Relaxed structures: amorphous SiO2/HfO2 with an oxide layer of 75% Nb and 25% Ti

Each slab has the added oxide between SiO2 below and HfO2 above. Learned potentials melted, quenched and relaxed it. DFT then relaxed only its middle, for up to 12 steps.

A slab (Hf24Nb6O115Si24Ti2), relaxed in r2SCAN:
171
Lattice="10.5 0 0 0 10.5 0 0 0 29" pbc="T T F"
O 1.002 2.716 5.088
O 2.278 7.878 5.11
O 2.104 0.169 5.151
O 9.487 4.816 5.205
O 1.642 5.239 5.217
O 3.65 2.209 5.353
O 10.461 9.365 5.412
Si 0.465 4.179 5.63
Si 2.14 1.703 5.703
Si 1.547 9.244 5.692
O 4.192 6.049 5.795
Si 2.596 6.413 5.815
O 9.032 7.354 5.796
O 7.857 9.764 5.759
O 6.905 5.936 5.853
O 5.622 3.816 5.952
O 6.033 1.217 6.125
Si 8.516 5.862 6.066
Si 9.152 8.893 6.224
Si 4.952 2.414 6.301
Si 5.515 5.344 6.468
Si 6.982 0.121 6.827
O 0.287 3.91 7.22
O 2.01 1.713 7.339
O 1.738 9.137 7.295
O 2.138 6.531 7.37
O 8.753 5.523 7.63
O 6.092 9.52 7.657
O 8.085 0.843 7.811
O 4.447 2.524 7.851
O 9.304 9.105 7.859
O 5.449 5.414 8.104
O 3.814 0.083 8.219
Si 2.284 7.912 8.192
Si 9.769 4.477 8.32
Si 3.244 1.565 8.381
O 3.886 8.082 8.441
Si 4.805 9.402 8.628
O 9.03 3.156 8.84
Si 8.505 1.686 9.136
Si 9.295 9.549 9.418
O 10.413 5.287 9.548
O 1.697 7.581 9.615
O 9.588 0.623 9.696
Si 5.609 5.503 9.691
O 2.66 1.94 9.847
O 6.285 6.948 9.819
O 7.878 8.985 9.935
O 7.362 1.878 10.239
O 5.175 9.571 10.212
O 6.569 4.375 10.348
O 4.197 5.457 10.522
O 10.291 8.905 10.497
Si 7.418 7.644 10.707
O 5.001 2.371 10.996
Si 9.884 5.661 11.031
O 8.558 6.569 11.002
Si 1.001 8.013 10.973
Si 6.516 2.936 11.115
Nb 3.241 2.581 11.574
O 0.514 6.659 11.743
Si 5.676 9.465 11.749
O 1.997 8.826 11.91
O 2.261 4.399 11.964
O 9.851 4.388 11.955
O 6.666 8.196 12.026
Si 3.64 5.329 12.052
O 6.459 0.285 12.231
O 2.993 1.358 12.733
O 6.93 2.99 12.685
O 3.436 6.768 12.72
O 4.432 9.241 12.748
O 4.519 4.239 12.868
Si 3.13 8.342 12.946
Hf 0.602 4.603 13.526
Nb 7.109 1.044 13.849
O 0.717 2.731 13.838
O 8.871 1.618 14.107
O 6.641 5.614 14.079
Ti 5.897 3.901 14.292
O 2.546 8.658 14.413
O 9.475 5.356 14.486
O 5.853 1.992 14.723
O 2.075 5.202 14.81
O 7.299 9.902 14.777
Nb 10.37 1.818 15.302
O 1.677 0.951 15.466
Nb 7.934 5.596 15.466
O 7.253 3.893 15.696
O 4.495 4.17 15.682
Nb 2.825 10.051 15.662
Si 3.278 5.286 15.849
O 4.492 0.141 15.914
O 3.889 6.783 16.025
O 9.249 7.44 16.028
Ti 7.864 8.645 16.012
O 9.77 0.236 16.153
O 10.03 3.396 16.246
O 6.738 7.248 16.25
O 2.932 4.884 17.432
O 2.849 9.394 17.437
O 8.469 5.324 17.6
Hf 4.805 7.184 17.715
O 8.244 9.232 17.694
O 3.321 1.934 17.782
O 5.844 1.929 17.878
O 8.626 2.01 17.939
O 5.665 5.382 17.939
O 5.61 9.014 17.924
O 0.566 1.945 17.996
Hf 4.564 3.581 18.026
O 0.429 5.389 17.961
Hf 9.823 7.094 18.027
O 0.341 8.875 18.008
Hf 4.572 0.303 18.083
Hf 9.781 0.218 18.198
Nb 9.828 3.614 18.201
O 3.153 7.172 18.975
Hf 1.999 5.419 19.279
Hf 7.173 5.454 19.318
Hf 1.913 8.919 19.306
Hf 2.057 1.911 19.374
Hf 7.223 1.942 19.375
O 8.387 7.217 19.401
Hf 7.106 8.971 19.392
O 3.179 0.12 19.595
O 3.211 3.724 19.6
O 8.468 3.787 19.596
O 8.371 0.165 19.682
O 0.67 0.169 19.806
O 5.869 0.218 19.798
O 0.637 3.675 19.766
O 5.915 3.67 19.77
O 0.716 7.136 19.81
O 5.904 7.188 19.771
O 1.8 1.937 21.472
O 7.047 1.933 21.46
O 1.803 5.434 21.479
O 7.05 5.44 21.463
O 1.8 8.93 21.472
O 7.048 8.931 21.467
O 4.52 1.925 21.66
O 9.776 1.935 21.662
O 4.526 5.428 21.669
O 9.777 5.432 21.666
O 4.524 8.926 21.666
O 9.775 8.933 21.66
Hf 5.638 0.178 21.949
Hf 5.637 3.677 21.944
Hf 0.391 0.182 21.952
Hf 0.394 3.683 21.961
Hf 0.394 7.183 21.957
Hf 5.643 7.178 21.954
Hf 8.303 1.932 23.046
Hf 8.304 5.432 23.049
Hf 8.306 8.932 23.049
Hf 3.056 1.924 23.057
Hf 3.059 5.425 23.062
Hf 3.056 8.924 23.058
O 1.764 0.182 23.423
O 7.012 0.188 23.418
O 1.764 3.677 23.436
O 7.012 3.684 23.412
O 1.764 7.184 23.434
O 7.013 7.183 23.428
O 4.207 0.174 23.482
O 9.453 0.182 23.475
O 4.208 3.672 23.479
O 9.452 3.681 23.482
O 4.208 7.174 23.485
O 9.453 7.184 23.475

A slab (Hf24Nb6O115Si24Ti2), relaxed in r2SCAN:
171
Lattice="10.5 0 0 0 10.5 0 0 0 30" pbc="T T F"
O 3.56 4.599 5.413
O 1.228 3.155 5.616
O 5.62 2.829 5.739
O 6.222 5.467 5.667
O 1.014 5.761 5.766
O 0.452 0.403 6.011
O 6.392 0.08 6.124
Si 5.069 4.354 6.06
Si 2.032 4.522 6.065
O 8.871 6.285 6.081
O 6.923 8.059 6.189
O 0.21 8.219 6.271
Si 7.275 6.494 6.422
Si 0.953 1.858 6.577
Si 10.4 6.647 6.567
Si 6.131 1.59 6.691
Si 10.399 9.663 6.943
Si 7.186 9.444 7.003
O 8.786 9.761 7.114
O 2.431 1.623 7.186
O 7.603 1.926 7.25
O 10.278 2.245 7.631
O 4.848 4.446 7.666
O 2.263 4.556 7.677
O 5.017 1.381 7.845
O 8.531 4.134 8.006
O 7.056 6.276 8.014
Si 8.781 2.547 8.138
O 0.083 6.417 8.177
Si 3.51 1.493 8.379
O 0.661 9.747 8.389
O 6.623 9.384 8.538
Si 3.548 4.322 8.636
Si 7.683 5.137 8.945
O 3.064 0.186 9.188
O 3.448 2.837 9.283
Si 1.695 9.899 9.574
O 8.757 2.113 9.673
O 6.551 4.318 9.744
Si 10.279 6.173 9.791
O 3.766 5.362 9.859
O 8.749 5.679 10.007
O 2.371 8.506 10.108
Si 6.687 9.488 10.195
O 0.786 5.049 10.454
O 0.918 0.13 10.733
O 7.069 0.491 10.718
O 10.258 7.457 10.784
O 7.863 8.505 10.761
O 5.257 9.053 10.806
Si 8.167 1.632 11.108
O 5.026 2.674 11.187
Si 6.217 3.765 11.218
O 1.739 2.613 11.299
Si 4.027 5.523 11.464
Nb 3.445 8.802 11.621
Si 1.34 4.145 11.678
O 3.689 0.352 11.82
O 7.467 2.962 11.806
Si 9.035 8.003 11.764
Nb 3.467 2.091 12.017
O 5.496 5.021 11.983
O 3.851 7.008 11.989
O 9.31 1.213 12.113
O 2.869 4.601 12.156
Hf 0.386 0.099 12.588
O 9.677 9.092 12.734
O 2.13 9.214 12.822
O 8.428 6.95 12.866
O 0.419 4.076 12.994
O 1.068 1.566 13.801
O 3.907 2.274 13.795
Si 0.592 3.036 14.255
Si 8.36 6.88 14.484
O 3.934 6.983 14.757
O 6.827 6.573 14.915
O 9.387 5.708 15.008
O 6.006 1.382 15.071
Si 4.774 2.445 15.163
O 9.75 3.048 15.151
O 1.827 3.609 15.208
O 5.181 4.007 15.184
Ti 5.199 5.855 15.291
O 8.625 0.227 15.461
O 8.988 8.008 15.521
Si 7.245 0.885 16.016
O 1.211 7.146 16.145
O 3.786 2.073 16.433
Hf 3.13 7.655 16.519
Nb 10.123 6.396 16.64
Ti 9.417 9.557 16.722
O 7.704 2.279 16.756
O 3.804 9.447 16.847
O 0.619 9.845 16.941
Nb 2.1 3.084 17.002
Nb 9.243 3.326 16.991
O 4.494 6.127 16.973
O 6.744 10.327 17.135
O 0.336 4.705 17.151
O 0.507 2.127 17.265
O 8.255 5.034 17.341
O 9.47 7.7 17.998
Hf 4.143 0.317 18.243
O 9.198 0.124 18.32
O 2.786 4.237 18.302
O 2.519 1.689 18.544
O 2.746 7.129 18.54
O 5.701 1.643 18.681
O 5.879 4.316 18.706
O 9.242 2.876 18.834
O 6.071 6.793 18.845
Hf 0.759 0.374 18.87
Hf 4.206 5.643 19.006
Hf 7.304 0.288 19.104
Nb 7.446 5.398 19.108
O 2.648 9.885 19.333
O 5.413 9.717 19.431
O 9.367 5.571 19.6
O 0.387 9.178 19.938
Hf 9.491 7.688 20.114
O 7.848 9.106 20.1
Hf 2.232 8.126 20.234
Hf 2.497 2.931 20.305
Hf 5.79 2.867 20.272
Hf 6.06 8.119 20.352
Hf 9.675 3.721 20.537
O 4.115 4.227 20.5
O 0.722 1.565 20.589
O 7.512 4.143 20.564
O 1.026 4.212 20.57
O 7.421 1.486 20.713
O 4.162 7.056 20.672
O 4.127 1.638 20.791
O 7.616 6.749 20.767
O 0.738 6.888 20.805
O 2.409 2.736 22.399
O 5.911 2.74 22.396
O 9.403 2.743 22.4
O 2.425 7.986 22.392
O 5.918 7.989 22.392
O 9.411 7.99 22.398
O 2.413 0.21 22.588
O 5.918 0.214 22.587
O 9.415 0.213 22.59
O 2.417 5.458 22.591
O 5.917 5.461 22.594
O 9.417 5.464 22.602
Hf 0.664 1.326 22.881
Hf 4.165 1.328 22.876
Hf 7.665 1.332 22.879
Hf 0.669 6.574 22.881
Hf 4.169 6.577 22.878
Hf 7.665 6.58 22.884
Hf 2.415 3.99 23.984
Hf 5.914 3.99 23.984
Hf 9.412 3.991 23.988
Hf 2.419 9.239 23.977
Hf 5.918 9.242 23.976
Hf 9.416 9.243 23.982
O 0.674 7.945 24.348
O 4.173 7.947 24.349
O 0.659 2.694 24.354
O 4.164 2.697 24.351
O 7.658 2.698 24.357
O 0.669 5.136 24.414
O 4.163 5.14 24.409
O 7.664 5.141 24.413
O 7.662 7.949 24.356
O 0.667 10.386 24.407
O 4.166 10.389 24.401
O 7.668 10.392 24.404

A slab (Hf24Nb6O115Si24Ti2), relaxed in r2SCAN:
171
Lattice="10.5 0 0 0 10.5 0 0 0 30" pbc="T T F"
O 8.038 7.598 5.432
O 1.297 8.131 5.518
O 9.515 9.741 5.455
O 1.614 5.299 5.635
O 1.598 0.231 5.682
O 8.597 4.931 5.818
O 2.584 2.646 5.932
O 6.602 9.758 5.911
Si 0.568 9.525 6.015
Si 8.099 9.102 6.062
O 4.185 0.449 6.393
O 0.085 3.268 6.43
Si 1.607 3.85 6.44
Si 8.619 6.443 6.396
Si 1.216 6.733 6.358
Si 2.69 1.112 6.515
O 10.165 6.702 6.798
Si 9.147 3.828 6.893
O 7.977 2.748 7.059
Si 5.559 10.349 7.051
O 0.426 9.484 7.641
O 2.138 6.81 7.693
O 8.351 9.051 7.674
O 6.371 1.012 7.798
O 7.773 6.522 7.769
O 2.039 4.202 7.958
O 2.243 1.185 8.084
O 9.152 0.88 8.259
Si 7.746 1.691 8.255
O 5.19 9.317 8.283
O 9.245 4.48 8.402
Si 9.56 9.828 8.429
Si 2.451 5.575 8.706
Si 8.066 5.465 8.949
O 6.657 4.666 9.028
O 4.051 5.562 8.951
Si 2.266 0.814 9.656
O 7.502 2.187 9.784
Si 4.743 9.813 9.767
O 3.153 9.973 9.777
Si 5.271 4.988 9.885
O 1.463 5.775 9.926
O 9.653 9.177 9.891
O 5.296 0.783 10.206
O 2.772 2.141 10.377
O 8.607 5.935 10.418
O 0.979 0.426 10.564
O 4.674 3.722 10.704
Si 6.742 1.186 10.797
O 7.546 10.271 10.811
O 5.189 8.84 10.969
O 5.558 6.033 11.106
Si 8.852 9.45 11.27
Si 3.354 3.148 11.46
Si 1.738 5.733 11.497
O 3.058 6.645 11.768
O 2.189 4.219 11.869
Si 9.168 6.452 11.857
O 8.682 8.002 11.961
O 0.315 6.269 12.085
Si 0.785 10.479 12.124
O 6.572 1.812 12.272
O 9.666 10.434 12.273
Si 4.56 6.339 12.357
O 1.267 8.97 12.531
Si 5.151 9.112 12.571
O 3.766 2.423 12.84
O 3.839 9.976 12.987
O 1.52 0.963 13.182
O 8.589 5.679 13.178
O 5.108 7.631 13.165
O 6.434 9.877 13.213
O 4.506 5.221 13.525
Si 6.506 0.956 13.647
Ti 3.262 0.998 13.806
Nb 1.271 8.003 14.202
O 2.351 6.54 14.338
O 7.882 1.301 14.426
O 5.196 1.154 14.597
O 10.074 7.473 14.627
Nb 8.858 5.915 15.086
Nb 3.966 5.689 15.352
O 1.766 9.08 15.582
O 2.944 0.977 15.738
O 8.086 4.335 15.728
O 7.608 7.03 15.763
O 4.69 7.254 15.917
O 10.218 0.183 15.998
Nb 8.392 0.676 16.133
O 5.045 4.381 16.123
O 10.325 5.575 16.404
O 7.472 9.645 16.352
Ti 4.888 1.033 16.6
O 6.463 1.965 16.701
O 2.554 5.439 16.673
Nb 1.461 0.255 16.828
Hf 6.296 7.978 16.95
Hf 6.765 3.977 17.195
O 4.949 9.756 17.341
O 8.777 1.766 17.585
Nb 1.054 5.705 17.809
O 4.112 1.941 17.886
O 6.054 6.043 17.931
O 0.979 1.661 17.973
O 1.811 9.804 18.375
O 8.316 4.035 18.731
O 0.297 7.204 18.669
O 6.836 8.506 18.781
O 0.582 4.198 18.89
Hf 9.814 2.54 19.077
O 5.836 3.806 19.078
O 2.606 5.722 19.25
O 6.339 0.686 19.427
Hf 4.635 5.626 19.378
Hf 4.976 9.575 19.416
O 9.835 0.519 19.772
Hf 4.726 2.149 19.817
O 4.72 7.606 19.785
O 3.583 0.428 20.131
Hf 1.362 0.299 20.157
O 3.7 3.778 20.386
O 8.479 6.216 20.519
Hf 10.141 7.492 20.536
Hf 7.389 4.092 20.551
Hf 1.809 4.273 20.622
Hf 6.955 7.564 20.598
Hf 7.904 0.373 20.715
O 8.574 2.417 20.732
O 8.603 8.882 20.735
O 0.999 2.367 20.798
O 5.955 5.703 21.021
O 0.809 9.169 21.086
O 6.09 2.518 21.226
O 0.681 5.862 21.192
O 6.117 9.409 21.175
O 2.063 0.593 22.777
O 7.314 0.592 22.781
O 2.061 4.093 22.779
O 7.313 4.092 22.783
O 2.064 7.593 22.776
O 7.315 7.591 22.782
O 4.786 0.593 22.974
O 10.035 0.592 22.97
O 4.784 4.09 22.973
O 10.034 4.093 22.974
O 4.788 7.591 22.973
O 10.035 7.593 22.973
Hf 0.649 2.344 23.261
Hf 5.901 2.343 23.266
Hf 0.649 5.844 23.26
Hf 5.9 5.84 23.264
Hf 0.651 9.342 23.258
Hf 5.902 9.342 23.263
Hf 3.314 0.591 24.363
Hf 8.566 0.591 24.364
Hf 3.312 4.09 24.364
Hf 8.564 4.092 24.367
Hf 3.314 7.591 24.36
Hf 8.565 7.592 24.366
O 2.018 2.344 24.735
O 7.27 2.344 24.741
O 2.017 5.847 24.734
O 7.268 5.843 24.74
O 2.019 9.345 24.733
O 7.269 9.345 24.739
O 4.46 2.341 24.79
O 9.712 2.34 24.787
O 4.458 5.84 24.786
O 9.711 5.843 24.788
O 4.46 9.341 24.786
O 9.712 9.342 24.786

A slab (Hf24Nb6O115Si24Ti2), relaxed in r2SCAN:
171
Lattice="10.5 0 0 0 10.5 0 0 0 30" pbc="T T F"
O 6.117 7.909 5.425
O 3.55 8.438 5.363
O 8.722 7.001 5.596
O 0.806 8.001 5.557
O 2.307 5.9 5.804
O 5.354 0.035 6.022
Si 2.321 7.546 5.985
Si 4.986 8.916 6.05
O 6.654 5.325 6.065
Si 7.18 6.887 6.155
O 6.625 2.439 6.427
Si 10.06 7.42 6.462
Si 6.469 0.862 6.947
O 7.717 10.283 6.891
O 0.992 3.598 6.998
Si 6.401 3.985 7.008
Si 1.484 5.181 7.053
O 0.138 6.085 7.222
O 9.618 8.591 7.513
O 4.889 4.062 7.577
O 7.299 7.582 7.641
O 2.421 7.739 7.6
O 4.834 8.659 7.656
Si 8.091 9.01 7.878
O 7.447 4.266 8.207
Si 1.266 2.675 8.333
O 2.571 5.163 8.278
O 0.709 1.144 8.445
O 2.777 10.134 8.443
O 2.889 2.609 8.524
Si 3.432 8.661 8.45
O 6.251 1.048 8.572
Si 3.678 4.028 8.644
Si 1.636 0.162 9.405
O 7.563 9.511 9.372
O 0.636 3.487 9.592
Si 7.666 4.693 9.733
O 8.432 6.117 9.74
O 3.797 7.962 9.847
O 0.705 9.405 9.803
Si 6.543 0.211 9.904
O 4.005 4.127 10.214
O 8.685 3.671 10.5
O 6.327 4.938 10.563
O 5.071 10.482 10.582
O 2.43 0.567 10.79
Si 10.257 3.917 10.859
O 7.34 1.123 10.98
Si 9.136 6.465 11.147
O 9.376 8.052 11.08
Si 10.427 9.244 11.182
Si 4.923 4.827 11.347
O 10.437 5.5 11.252
Si 4.449 7.797 11.327
O 9.672 0.113 11.533
Si 3.782 0.041 11.596
O 6.049 7.991 11.559
O 4.219 6.247 11.75
O 3.687 8.995 12.146
Si 8.252 0.593 12.197
O 0.204 3.074 12.16
O 8.146 6.32 12.424
O 0.9 8.876 12.434
O 5.125 3.962 12.673
O 3.941 1.012 12.872
O 7.486 9.875 12.911
Nb 7.304 7.961 13.04
O 8.721 1.66 13.299
Nb 0.019 2.206 13.823
O 1.875 2.17 14.084
O 9.155 8.199 14.08
Nb 0.263 8.985 14.193
Si 3.382 1.581 14.296
Si 5.468 3.731 14.258
O 0.161 0.297 14.398
O 6.313 7.625 14.448
O 6.758 2.807 14.497
O 4.22 2.837 14.822
O 5.659 5.117 15.031
O 1.646 8.094 15.102
O 9.757 3.228 15.173
O 3.33 0.379 15.383
O 0.989 5.152 15.546
Hf 7.838 2.249 16.043
O 9.159 6.219 16.186
O 3.55 6.154 16.307
Nb 1.828 6.618 16.321
Hf 5.544 6.663 16.259
O 4.646 8.593 16.48
Ti 10.006 4.542 16.588
O 9.33 1.053 16.692
Nb 3.353 9.744 16.938
O 9.935 9.033 16.994
O 6.516 1.193 17.081
O 8.082 3.901 17.077
O 7.223 7.765 17.076
O 1.383 0.386 17.426
Si 10.26 0.06 17.498
Nb 8.898 7.401 17.541
O 2.278 8.275 17.642
O 0.617 6.423 17.833
O 5.77 5.622 17.932
O 0.366 3.81 17.955
O 3.924 10.497 18.532
Ti 6.534 1.133 18.869
O 5.5 2.791 18.916
Hf 6.832 4.366 18.923
O 8.344 5.985 18.889
O 2.878 2.707 19.089
O 10.128 0.281 19.171
O 7.926 2.408 19.181
O 2.908 5.991 19.15
O 7.426 9.968 19.158
Hf 1.705 1.028 19.419
Hf 1.664 4.35 19.456
Hf 1.525 7.614 19.462
O 9.955 8.034 19.577
O 2.009 9.572 19.925
O 0.595 2.598 20.287
O 5.07 8.009 20.289
O 0.561 5.785 20.419
Hf 8.785 9.612 20.435
O 5.366 0.817 20.52
Hf 4.317 2.711 20.581
O 5.523 4.631 20.589
Hf 4.061 9.687 20.6
Hf 9.188 2.586 20.697
Hf 4.256 6.233 20.669
Hf 9.18 6.29 20.692
O 8.314 4.405 21.024
O 2.902 1.065 21.139
O 2.932 4.323 21.161
O 2.713 7.652 21.202
O 8.048 7.886 21.227
O 8.343 0.898 21.27
O 4.081 2.655 22.82
O 9.33 2.652 22.818
O 4.082 6.144 22.818
O 9.33 6.149 22.818
O 4.084 9.645 22.814
O 9.337 9.646 22.818
O 1.551 2.647 23.009
O 6.802 2.649 23.012
O 1.552 6.146 23.009
O 6.803 6.147 23.014
O 1.557 9.648 23.016
O 6.807 9.646 23.006
Hf 2.668 0.899 23.299
Hf 7.92 0.899 23.294
Hf 2.671 4.398 23.301
Hf 7.92 4.398 23.3
Hf 2.671 7.896 23.296
Hf 7.923 7.896 23.3
Hf 0.082 2.648 24.403
Hf 5.333 2.647 24.405
Hf 0.085 6.147 24.404
Hf 5.334 6.145 24.406
Hf 0.083 9.646 24.405
Hf 5.336 9.645 24.398
O 1.227 0.899 24.828
O 4.037 0.9 24.77
O 6.478 0.894 24.819
O 9.284 0.901 24.771
O 1.232 4.395 24.826
O 4.038 4.404 24.779
O 6.482 4.394 24.83
O 9.289 4.404 24.776
O 1.233 7.895 24.826
O 4.04 7.898 24.768
O 6.483 7.899 24.827
O 9.291 7.899 24.775

A slab (Hf24Nb6O115Si24Ti2), relaxed in r2SCAN:
171
Lattice="10.5 0 0 0 10.5 0 0 0 30" pbc="T T F"
O 10.174 3.996 5.383
O 0.719 6.55 5.451
O 10.313 9.225 5.543
O 7.575 3.194 5.685
O 9.475 1.37 5.774
O 2.319 4.42 5.761
O 6.128 1.006 5.861
O 4.923 3.544 6.035
Si 0.816 5 6.015
Si 9.132 2.937 6.091
Si 0.765 8.012 6.154
O 2.261 8.677 6.214
O 4.152 6.164 6.303
Si 10.264 0.127 6.428
Si 6.217 2.586 6.362
O 5.412 8.695 6.437
Si 3.755 4.588 6.534
O 3.888 0.28 6.614
O 1.303 0.606 6.644
Si 5.433 10.312 6.755
Si 2.505 10.096 7.016
Si 4.936 7.294 7.18
O 0.504 5.069 7.613
O 6.242 6.45 7.627
O 9.269 3.171 7.695
O 0.287 7.834 7.699
O 9.679 10.195 7.89
O 6.409 2.52 7.987
O 8.171 8.088 8.048
O 3.454 4.271 8.098
O 6.099 10.469 8.238
Si 9.619 8.668 8.448
Si 9.75 4.507 8.48
O 4.032 7.667 8.484
O 8.523 5.543 8.607
Si 7.463 6.754 8.62
O 2.544 9.824 8.609
Si 6.594 1.3 9.048
Si 3.5 8.871 9.511
Si 3.223 4.209 9.707
O 7.974 1.048 9.854
O 2.001 3.17 10.039
O 10.118 4.171 9.988
O 6.696 6.824 10
O 9.636 8.356 10.053
O 5.513 1.563 10.178
O 2.902 5.685 10.251
O 4.547 9.72 10.445
O 4.406 3.754 10.732
O 2.657 8.139 10.664
Si 0.586 3.2 10.813
O 10.418 1.715 10.961
Si 5.01 0.525 11.306
Si 3.27 6.808 11.351
Nb 8.733 1.212 11.622
Si 6.469 6.712 11.572
Si 9.129 8.313 11.618
O 4.851 6.967 11.775
O 3.824 1.431 12.008
O 7.945 2.903 12.004
O 9.082 9.881 11.998
O 7.655 7.736 12.06
Si 4.226 3.016 12.176
O 6.777 5.258 12.158
O 0.585 3.788 12.307
O 6.182 0.364 12.413
O 10.242 7.422 12.403
O 2.349 6.561 12.646
O 5.614 3.057 13.044
Si 7.049 3.893 12.973
O 3.122 3.759 13.079
Si 0.961 6.979 13.37
O 9.164 1.332 13.621
Ti 1.487 4.081 13.811
O 0.689 5.667 14.28
O 1.282 8.27 14.302
Ti 5.937 0.878 14.362
O 7.65 4.191 14.408
O 7.007 9.894 14.817
O 1.043 2.652 14.874
O 4.275 0.716 15.03
Nb 10.021 1.198 15.206
O 1.309 0.277 15.274
O 6.606 2.062 15.452
Hf 2.721 1.684 15.822
O 3.437 3.603 15.814
O 9.617 9.885 15.934
Nb 0.914 8.909 16.002
O 9.214 2.263 16.404
Hf 7.617 3.638 16.38
O 3.728 6.491 16.428
Nb 7.404 9.264 16.514
O 8.909 5.162 16.653
O 0.25 7.276 16.657
O 5.753 8.506 16.817
O 2.506 9.029 16.911
O 5.939 4.686 17.061
Nb 3.978 4.808 17.117
O 8.363 7.734 17.139
Si 9.422 6.523 17.282
O 7.28 0.312 17.506
O 2.155 1.557 17.637
Hf 4.067 8.068 17.764
O 2.091 4.831 17.903
O 7.48 3.255 18.667
O 4.45 3.468 18.791
O 9.94 6.135 18.823
O 4.57 6.242 18.803
O 4.788 9.888 18.844
O 10.407 10.313 18.939
O 10.243 3.116 18.991
Hf 6.514 0.412 19.339
Hf 0.971 1.453 19.265
Hf 6.26 4.786 19.306
Nb 0.955 4.758 19.35
O 7.264 6.484 19.371
O 2.929 8.226 19.57
O 7.508 9.344 19.8
O 1.938 3.285 20.162
O 2.575 0.911 20.377
O 1.892 5.92 20.436
Hf 3.791 2.767 20.53
Hf 8.779 3.007 20.46
Hf 3.74 9.804 20.536
Hf 9.237 9.994 20.529
O 7.862 1.234 20.56
Hf 8.784 6.356 20.596
Hf 3.737 6.567 20.62
O 5.075 1.116 20.901
O 7.561 4.55 20.909
O 4.791 4.688 21.005
O 10.097 4.73 21.025
O 9.84 8.113 21.043
O 10.303 1.306 21.075
O 4.884 8.166 21.17
O 3.729 2.939 22.711
O 8.98 2.941 22.715
O 3.721 6.425 22.713
O 8.97 6.425 22.715
O 3.728 9.929 22.712
O 8.98 9.929 22.713
O 1.003 2.931 22.905
O 6.254 2.934 22.908
O 0.997 6.427 22.91
O 6.247 6.433 22.914
O 1.004 9.926 22.902
O 6.25 9.93 22.909
Hf 5.139 1.184 23.197
Hf 10.39 1.178 23.195
Hf 5.133 4.682 23.2
Hf 10.38 4.678 23.201
Hf 5.133 8.181 23.201
Hf 10.385 8.176 23.198
Hf 2.471 2.93 24.293
Hf 7.722 2.933 24.298
Hf 2.466 6.426 24.297
Hf 7.717 6.431 24.301
Hf 2.47 9.926 24.293
Hf 7.72 9.93 24.295
O 1.323 1.176 24.72
O 3.761 1.182 24.662
O 6.573 1.182 24.723
O 9.013 1.183 24.662
O 1.316 4.677 24.727
O 3.757 4.679 24.671
O 6.566 4.682 24.729
O 9.007 4.682 24.676
O 1.319 8.179 24.726
O 3.758 8.178 24.668
O 6.569 8.185 24.731
O 9.01 8.178 24.666
